Relaxed structures: Pm-3m KHgF3(110) on I-42d CuGaSe2(110)

3 cells of KHgF3(110) on 2 of CuGaSe2(110), with [1-11] along [1-10]; the film is strained by +1.3% and −0.1% in the plane and −0.8% along its normal. The learned potential PET-MAD placed the film on the substrate, for up to three pairs of terminations. DFT then relaxed up to 6 Å on each side of the interface, with the rest of the substrate held and the rest of the film rigid, and the same atoms of each slab alone.

The interface (24 Cu, 63 F, 24 Ga, 21 Hg, 21 K and 48 Se atoms), relaxed in r2SCAN+rVV10:
201
Lattice="4.6083 6.4309 0 -8.9742 6.4309 0 0 0 57.6" pbc="T T F"
Se -3.401 2.473 6.686
Se -5.584 8.904 6.686
Se -7.938 5.701 7.028
Se -1.146 5.7 7.028
Cu -1.494 3.41 7.631
Ga -5.898 6.819 7.606
Ga 0.893 6.819 7.606
Cu -3.676 9.841 7.631
Cu -6.474 9.459 8.828
Cu 0.317 9.459 8.828
Se 0.098 2.423 9.04
Se -4.485 5.522 9.036
Se 2.306 5.522 9.036
Ga -2.25 6.434 9.025
Ga 4.541 6.435 9.025
Se -2.085 8.853 9.04
Ga -1.067 3.226 10.996
Se -7.863 5.647 11.016
Se -1.071 5.647 11.016
Cu -5.586 6.423 10.981
Cu 1.205 6.423 10.981
Se -5.537 8.832 10.972
Se 1.254 8.832 10.972
Ga -3.25 9.657 10.996
Cu 0 0 12.974
Se 0.021 2.399 12.99
Ga -4.487 3.215 12.974
Ga 2.304 3.215 12.974
Se -4.448 5.639 12.959
Se 2.343 5.639 12.959
Cu -2.183 6.431 12.974
Se -2.161 8.83 12.99
Se -1.07 5.615 14.937
Se -3.253 12.045 14.937
Se -3.356 2.424 14.968
Cu -1.091 3.215 14.952
Ga -5.579 6.431 14.952
Ga 1.213 6.431 14.952
Se -5.539 8.855 14.968
Cu -3.274 9.646 14.952
Ga 0 0 16.93
Se 0.039 2.424 16.915
Cu -4.487 3.215 16.93
Cu 2.304 3.215 16.93
Se -4.466 5.615 16.945
Se 2.326 5.615 16.945
Ga -2.183 6.431 16.93
Se -2.144 8.855 16.915
Ga -1.091 3.215 18.908
Se -7.843 5.639 18.923
Se -1.052 5.639 18.923
Cu -5.579 6.431 18.908
Cu 1.213 6.431 18.908
Se -5.557 8.83 18.893
Se 1.234 8.83 18.893
Ga -3.274 9.646 18.908
Cu 0 0 20.886
Se 0.021 2.399 20.901
Ga -4.487 3.215 20.886
Ga 2.304 3.215 20.886
Se -4.448 5.639 20.871
Se 2.343 5.639 20.871
Cu -2.183 6.431 20.886
Se -2.161 8.83 20.901
Se -1.07 5.615 22.849
Se -3.253 12.045 22.849
Se -3.356 2.424 22.879
Cu -1.091 3.215 22.864
Ga -5.579 6.431 22.864
Ga 1.213 6.431 22.864
Se -5.539 8.855 22.879
Cu -3.274 9.646 22.864
Se 0.024 2.406 24.833
Cu -4.505 3.244 24.8
Cu 2.272 3.213 24.817
Ga -2.177 6.424 24.847
Se -2.135 8.85 24.814
Se -4.472 5.626 24.872
Se 2.332 5.604 24.86
Ga -4.346 12.842 24.874
Cu 1.198 6.538 26.747
Se -5.541 8.772 26.725
Se -3.377 2.476 26.76
Se -1.019 5.63 26.821
Ga -3.273 9.608 26.817
Ga -1.061 3.196 26.866
Cu -5.602 6.372 26.863
Se -3.259 12.037 26.896
Ga 2.288 3.291 28.592
Cu -2.33 6.417 28.617
Ga 0 9.664 28.691
Se 0.051 2.417 28.848
Se 2.184 5.678 28.788
Se -2.224 8.786 28.841
Se -4.548 5.664 28.904
Cu 4.476 6.44 28.851
F 0.92 8.85 30.031
F -5.821 9.162 30.1
F -1.346 5.253 30.184
F -7.981 5.901 30.524
Hg -5.739 6.644 30.979
Hg 2.992 6.779 31.007
Hg -1.15 7.04 31.386
K -3.69 9.918 31.539
K 0.804 3.956 31.719
K -3.412 4.264 31.801
F -3.405 7.127 31.989
F -1.118 9.138 32
F 0.987 6.73 32.182
F -0.853 1.829 32.466
F 3.33 4.948 32.641
F -6.442 8.091 32.563
F -1.277 5.175 33.007
F -5.773 5.334 32.972
Hg -5.822 9.71 34.148
Hg -1.377 3.265 34.208
K -7.966 6.625 34.218
Hg -1.298 9.772 34.168
F -3.559 9.508 34.328
F -3.639 3.401 34.42
F 0.904 3.475 34.505
K -3.705 6.543 34.535
K 0.861 6.262 34.674
F -1.417 1.705 35.779
F -5.904 4.92 35.779
F -1.377 4.92 35.779
F 3.15 4.92 35.779
F -5.864 8.136 35.779
F -1.337 8.136 35.779
K -3.661 3.313 37.361
K 0.867 3.313 37.361
F -8.148 6.528 37.361
Hg -5.884 6.528 37.361
F -3.62 6.528 37.361
Hg -1.357 6.528 37.361
F 0.907 6.528 37.361
Hg 3.171 6.528 37.361
K -3.58 9.744 37.361
F -1.417 1.705 38.944
F -5.904 4.92 38.944
F -1.377 4.92 38.944
F 3.15 4.92 38.944
F -5.864 8.136 38.944
F -1.337 8.136 38.944
F -3.661 3.313 40.526
Hg -1.397 3.313 40.526
F 0.867 3.313 40.526
K -8.148 6.528 40.526
K -3.62 6.528 40.526
K 0.907 6.528 40.526
Hg -5.844 9.744 40.526
F -3.58 9.744 40.526
Hg -1.316 9.744 40.526
F -1.417 1.705 42.108
F -5.904 4.92 42.108
F -1.377 4.92 42.108
F 3.15 4.92 42.108
F -5.864 8.136 42.108
F -1.337 8.136 42.108
K -3.661 3.313 43.69
K 0.867 3.313 43.69
F -8.148 6.528 43.69
Hg -5.884 6.528 43.69
F -3.62 6.528 43.69
Hg -1.357 6.528 43.69
F 0.907 6.528 43.69
Hg 3.171 6.528 43.69
K -3.58 9.744 43.69
F -1.417 1.705 45.272
F -5.904 4.92 45.272
F -1.377 4.92 45.272
F 3.15 4.92 45.272
F -5.864 8.136 45.272
F -1.337 8.136 45.272
K -8.157 6.226 46.505
K -3.629 6.226 46.505
K 0.898 6.226 46.505
F -3.666 3.341 46.65
F 0.861 3.341 46.65
F -3.585 9.772 46.65
Hg -1.404 3.26 46.912
Hg -5.851 9.691 46.912
Hg -1.323 9.691 46.912
F -5.898 5.234 47.99
F -1.37 5.234 47.99
F 3.157 5.234 47.99
F -8.188 6.899 49.033
F -3.661 6.899 49.033
F 0.867 6.899 49.033
F -1.456 2.544 49.164
F -5.903 8.975 49.164
F -1.375 8.975 49.164
K -3.702 4.208 49.626
K 0.826 4.208 49.626
K -3.621 10.639 49.626
Hg -5.928 6.942 49.749
Hg -1.4 6.942 49.749
Hg 3.127 6.942 49.749
F -5.956 5.197 50.86
F -1.429 5.197 50.86
F 3.099 5.197 50.86

The strained slab of Pm-3m KHgF3(110) alone (63 F, 21 Hg and 21 K atoms), relaxed in r2SCAN+rVV10:
105
Lattice="4.6083 6.4309 0 -8.9742 6.4309 0 0 0 33.6" pbc="T T F"
F -1.235 4.328 6.638
F 1.25 7.042 6.732
F -7.558 6.324 6.877
Hg -5.619 6.705 7.267
F -5.94 10.135 7.267
F -3.687 7.24 7.381
K 0.691 2.667 7.564
Hg -1.052 6.143 7.593
K -3.436 3.086 7.705
K -3.39 9.994 7.665
Hg 2.629 5.862 7.773
F -1.016 8.062 8.386
F -5.634 4.584 8.488
F -1.393 1.629 8.799
F 0.695 5.038 8.901
F -2.405 5.012 9.188
F -6.315 7.875 9.182
F -4.884 11.624 9.253
Hg -1.312 3.383 10.29
F -3.496 9.295 10.258
Hg -1.264 9.678 10.297
Hg -5.888 9.788 10.253
F -3.676 2.894 10.585
K -3.839 6.624 10.636
F 0.868 3.023 10.843
K -8.15 6.808 10.797
K 0.999 6.709 10.864
F -1.39 1.679 11.929
F -5.878 4.894 11.929
F -1.35 4.894 11.929
F 3.177 4.894 11.929
F -5.837 8.11 11.929
F -1.31 8.11 11.929
K -3.634 3.286 13.511
K 0.894 3.286 13.511
F -8.121 6.502 13.511
Hg -5.857 6.502 13.511
F -3.594 6.502 13.511
Hg -1.33 6.502 13.511
F 0.934 6.502 13.511
Hg 3.198 6.502 13.511
K -3.553 9.717 13.511
F -1.39 1.679 15.093
F -5.878 4.894 15.093
F -1.35 4.894 15.093
F 3.177 4.894 15.093
F -5.837 8.11 15.093
F -1.31 8.11 15.093
F -3.634 3.286 16.675
Hg -1.37 3.286 16.675
F 0.894 3.286 16.675
K -8.121 6.502 16.675
K -3.594 6.502 16.675
K 0.934 6.502 16.675
Hg -5.817 9.717 16.675
F -3.553 9.717 16.675
Hg -1.289 9.717 16.675
F -1.39 1.679 18.257
F -5.878 4.894 18.257
F -1.35 4.894 18.257
F 3.177 4.894 18.257
F -5.837 8.11 18.257
F -1.31 8.11 18.257
K -3.634 3.286 19.839
K 0.894 3.286 19.839
F -8.121 6.502 19.839
Hg -5.857 6.502 19.839
F -3.594 6.502 19.839
Hg -1.33 6.502 19.839
F 0.934 6.502 19.839
Hg 3.198 6.502 19.839
K -3.553 9.717 19.839
F -1.39 1.679 21.422
F -5.878 4.894 21.422
F -1.35 4.894 21.422
F 3.177 4.894 21.422
F -5.837 8.11 21.422
F -1.31 8.11 21.422
K -8.13 6.199 22.655
K -3.602 6.199 22.655
K 0.925 6.199 22.655
F -3.639 3.315 22.799
F 0.888 3.315 22.799
F -3.558 9.745 22.799
Hg -1.377 3.234 23.061
Hg -5.824 9.665 23.061
Hg -1.297 9.665 23.061
F -5.871 5.208 24.139
F -1.343 5.208 24.139
F 3.184 5.208 24.139
F -8.162 6.873 25.182
F -3.634 6.873 25.182
F 0.893 6.873 25.182
F -1.429 2.518 25.314
F -5.876 8.948 25.314
F -1.348 8.948 25.314
K -3.675 4.182 25.775
K 0.853 4.182 25.775
K -3.594 10.613 25.775
Hg -5.901 6.916 25.899
Hg -1.374 6.916 25.899
Hg 3.154 6.916 25.899
F -5.93 5.171 27.009
F -1.402 5.171 27.009
F 3.125 5.171 27.009
